Relaxed point defects in PaSc5C5 (Cm)

Each is one defect in a periodic cell, named by the atoms that it adds and removes. Nearby atoms may have rearranged, and its site needn't be the most stable one. Unless it was free, the lattice is the bulk crystal's, which may come from another functional.

One interstitial He atom (C25HePa5Sc25), relaxed in r2SCAN with the lattice free:
56
Lattice="-7.7631 0 5.3931 14.6139 -5.1789 0.2088 29.2279 0 0.4175" pbc="T T T"
C 5.803 -1.725 0.107
C 14.583 -3.415 0.225
C 11.658 -1.719 0.182
C 20.417 -3.405 0.316
C 17.501 -1.714 0.262
C 23.346 -1.72 0.348
C 26.272 -3.411 0.391
C 29.197 -1.715 0.433
C 32.115 -3.416 0.471
C 37.96 -3.41 0.557
Sc 3.953 -1.888 1.526
Pa 15.458 -5.155 1.649
Sc 12.699 -3.262 1.638
Sc 9.784 -1.866 1.589
Pa 21.331 -5.155 1.7
Sc 18.567 -3.242 1.734
Sc 15.632 -1.871 1.674
Pa 27.176 -5.155 1.79
Sc 24.398 -3.264 1.797
Sc 21.477 -1.866 1.756
Sc 27.313 -1.868 1.847
Pa 33.023 -5.155 1.879
Sc 30.246 -3.259 1.883
Pa 38.869 -5.155 1.955
Sc 36.091 -3.264 1.965
C 1.934 -1.633 2.777
C 13.635 -5.155 2.922
C 10.687 -3.493 2.908
C 7.771 -1.629 2.858
C 13.619 -1.634 2.947
C 19.507 -5.155 2.981
C 16.548 -3.497 2.986
C 19.468 -1.631 3.038
C 25.351 -5.155 3.069
C 22.385 -3.501 3.067
C 25.3 -1.637 3.117
C 31.199 -5.155 3.16
C 37.049 -5.155 3.239
C 28.232 -3.496 3.155
C 34.082 -3.499 3.247
Sc 11.849 -5.155 4.138
Sc -0.143 -1.916 4.082
Sc 17.688 -5.155 4.225
Sc 8.625 -3.194 4.189
Sc 5.713 -1.912 4.162
Sc 11.553 -1.909 4.244
Sc 23.532 -5.155 4.314
Sc 14.47 -3.214 4.291
Sc 17.402 -1.912 4.331
Sc 29.376 -5.155 4.396
Sc 20.327 -3.218 4.371
Sc 23.239 -1.936 4.397
Sc 35.232 -5.155 4.486
Sc 26.167 -3.221 4.453
Sc 32.016 -3.218 4.54
He 9.958 -5.155 5.445
